Relaxed crystal structures

NbAu (Cmme), relaxed in r2SCAN:
{"group": "Cmme", "cell": {"a": 3.684, "b": 4.315, "c": 8.89}, "sites": [["Nb", "4g", 0, 0.25, 0.1274], ["Au", "4g", 0, 0.25, 0.6296]]}

NbAu (P4/nmm), relaxed in r2SCAN:
{"group": "P4/nmm", "origin": 2, "cell": {"a": 3.444, "c": 5.998}, "sites": [["Nb", "2c", 0.25, 0.25, 0.129], ["Au", "2c", 0.25, 0.25, 0.6256]]}

NbSn (Pnma), relaxed in r2SCAN:
{"group": "Pnma", "cell": {"a": 6.951, "b": 3.558, "c": 7.011}, "sites": [["Nb", "4c", 0.0043, 0.25, 0.1545], ["Sn", "4c", 0.1683, 0.25, 0.5699]]}
